Relaxed structures: Pm-3m VTc(110) on Im-3m W(110)

6 cells of VTc(110) on 11 of W(110), with [1-11] along [1-13]; the film is strained by +0.7% and +0.7% in the plane and −0.4% along its normal. The learned potential PET-MAD placed the film on the substrate, for up to three pairs of terminations. DFT then relaxed up to 6 Å on each side of the interface, with the rest of the substrate held and the rest of the film rigid, and the same atoms of each slab alone.

The interface (36 Tc, 36 V and 66 W atoms), relaxed in r2SCAN+rVV10:
138
Lattice="0.9119 5.1584 0 -14.5901 2.5792 0 0 0 38.4" pbc="T T F"
W -7.294 1.292 7.322
W -4.559 1.292 7.322
W -1.823 1.292 7.322
W -13.677 3.871 7.322
W -10.942 3.871 7.322
W -8.206 3.871 7.322
W -5.47 3.871 7.322
W -2.735 3.871 7.322
W 0.001 3.872 7.322
W -11.854 6.451 7.322
W -9.118 6.451 7.322
W 0.001 0.001 9.473
W -11.853 2.58 9.473
W -9.118 2.58 9.473
W -6.382 2.58 9.473
W -3.646 2.58 9.473
W -0.911 2.58 9.473
W -12.765 5.16 9.473
W -10.029 5.16 9.473
W -7.294 5.16 9.473
W -4.558 5.16 9.473
W -1.822 5.16 9.473
W -7.295 1.29 11.701
W -4.559 1.29 11.701
W -1.824 1.29 11.701
W -13.678 3.869 11.701
W -10.943 3.869 11.701
W -8.207 3.869 11.701
W -5.471 3.869 11.701
W -2.736 3.869 11.701
W 0 3.869 11.701
W -11.854 6.448 11.701
W -9.119 6.448 11.701
W -11.855 2.579 13.937
W -9.12 2.59 13.934
W -6.379 2.587 13.938
W -3.647 2.576 13.935
W -0.912 2.568 13.935
W -12.766 5.15 13.937
W -10.032 5.168 13.937
W -7.296 5.169 13.935
W -4.56 5.162 13.935
W -1.828 5.151 13.938
W -13.678 7.727 13.934
W -1.826 1.242 16.157
W -7.294 1.338 16.157
W -4.56 1.29 16.18
W -13.672 3.839 16.165
W -2.739 3.843 16.161
W -0.008 3.825 16.161
W -10.936 3.877 16.169
W -8.199 3.914 16.161
W -5.469 3.895 16.161
W -11.862 6.441 16.169
W -9.126 6.479 16.165
W -0.957 2.437 18.369
W -3.693 2.488 18.385
W -11.855 2.58 18.438
W -9.123 2.678 18.419
W -6.424 2.713 18.439
W -1.784 5.025 18.439
W -12.785 5.097 18.397
W -10.012 5.222 18.397
W -4.514 5.249 18.385
W -7.251 5.303 18.369
W -13.675 7.641 18.419
V -0.916 0.816 20.723
V -8.207 1.769 20.723
Tc -5.595 2.171 20.745
V -2.906 3.041 20.695
Tc -0.38 3.413 20.652
Tc -12.937 3.701 20.712
V -10.409 4.014 20.694
Tc -7.832 4.33 20.651
V -5.305 4.703 20.697
Tc -2.615 5.573 20.745
V -12.393 6.308 20.695
Tc -9.864 6.621 20.712
Tc -1.939 1.793 22.812
V -11.857 2.583 22.815
Tc -9.29 2.967 22.819
V -6.722 3.374 22.836
Tc -4.106 3.872 22.821
V -1.49 4.37 22.836
V -13.955 4.784 22.838
Tc -11.401 5.162 22.82
V -8.847 5.539 22.838
Tc -6.272 5.95 22.812
Tc -13.512 7.355 22.819
V -4.562 1.293 22.855
V -0.906 0.672 24.925
V -8.218 1.914 24.925
Tc -5.634 2.351 24.916
V -3.036 2.814 24.918
Tc -0.443 3.251 24.921
Tc -12.919 3.668 24.923
V -10.349 4.07 24.929
Tc -7.769 4.494 24.921
V -5.176 4.93 24.918
Tc -2.578 5.394 24.916
V -12.454 6.253 24.929
Tc -9.883 6.656 24.923
V -4.562 1.293 27.027
Tc -1.978 1.722 27.034
V -11.857 2.583 27.027
Tc -9.273 3.012 27.034
V -6.69 3.442 27.027
Tc -4.106 3.872 27.034
V -1.523 4.302 27.027
V -13.985 4.732 27.027
Tc -11.401 5.161 27.034
V -8.818 5.592 27.027
Tc -6.233 6.021 27.034
Tc -13.528 7.311 27.034
V -0.913 0.648 29.143
V -8.208 1.938 29.143
Tc -5.625 2.368 29.116
V -3.041 2.798 29.143
Tc -0.457 3.227 29.116
Tc -12.92 3.657 29.116
V -10.336 4.088 29.143
Tc -7.752 4.517 29.116
V -5.168 4.947 29.143
Tc -2.585 5.377 29.116
V -12.463 6.237 29.143
Tc -9.88 6.666 29.116
Tc -1.972 1.722 31.13
Tc -9.267 3.012 31.13
Tc -4.099 3.872 31.13
Tc -11.394 5.161 31.13
Tc -6.227 6.021 31.13
Tc -13.522 7.311 31.13
V -4.555 1.289 31.153
V -11.85 2.579 31.153
V -6.682 3.439 31.153
V -1.515 4.298 31.153
V -13.978 4.728 31.153
V -8.81 5.588 31.153

The strained slab of Pm-3m VTc(110) alone (36 Tc and 36 V atoms), relaxed in r2SCAN+rVV10:
72
Lattice="0.9119 5.1584 0 -14.5901 2.5792 0 0 0 24" pbc="T T F"
V -0.918 0.649 6.806
V -8.213 1.938 6.806
Tc -5.629 2.371 6.805
V -3.045 2.798 6.806
Tc -0.462 3.23 6.805
Tc -12.924 3.66 6.805
V -10.341 4.088 6.807
Tc -7.756 4.52 6.805
V -5.173 4.947 6.807
Tc -2.589 5.38 6.805
V -12.468 6.237 6.807
Tc -9.884 6.669 6.805
V -4.566 1.296 8.8
Tc -1.981 1.725 8.821
V -11.861 2.586 8.801
Tc -9.277 3.015 8.821
V -6.694 3.445 8.801
Tc -4.109 3.875 8.821
V -1.526 4.305 8.801
V -13.989 4.735 8.8
Tc -11.404 5.164 8.821
V -8.821 5.594 8.801
Tc -6.237 6.024 8.821
Tc -13.532 7.313 8.821
V -0.918 0.65 10.936
V -8.213 1.94 10.936
Tc -5.63 2.37 10.926
V -3.046 2.8 10.936
Tc -0.462 3.23 10.926
Tc -12.925 3.66 10.926
V -10.341 4.089 10.936
Tc -7.757 4.52 10.926
V -5.173 4.949 10.936
Tc -2.59 5.379 10.926
V -12.469 6.239 10.936
Tc -9.885 6.669 10.926
V -4.566 1.296 13.039
Tc -1.982 1.725 13.046
V -11.861 2.586 13.039
Tc -9.277 3.015 13.046
V -6.694 3.445 13.039
Tc -4.11 3.874 13.046
V -1.527 4.305 13.039
V -13.989 4.735 13.039
Tc -11.405 5.164 13.046
V -8.822 5.595 13.039
Tc -6.237 6.024 13.046
Tc -13.532 7.313 13.046
Tc -5.629 2.37 15.127
Tc -0.461 3.23 15.127
Tc -12.924 3.66 15.127
Tc -7.756 4.52 15.127
Tc -2.589 5.38 15.127
Tc -9.884 6.669 15.127
V -0.917 0.651 15.155
V -8.212 1.941 15.155
V -3.045 2.801 15.155
V -10.34 4.09 15.155
V -5.172 4.95 15.155
V -12.467 6.24 15.155
Tc -1.976 1.725 17.141
Tc -9.271 3.015 17.141
Tc -4.104 3.874 17.141
Tc -11.399 5.164 17.141
Tc -6.231 6.024 17.141
Tc -13.526 7.313 17.141
V -4.559 1.292 17.165
V -11.854 2.582 17.165
V -6.686 3.441 17.165
V -1.519 4.301 17.165
V -13.982 4.731 17.165
V -8.814 5.591 17.165
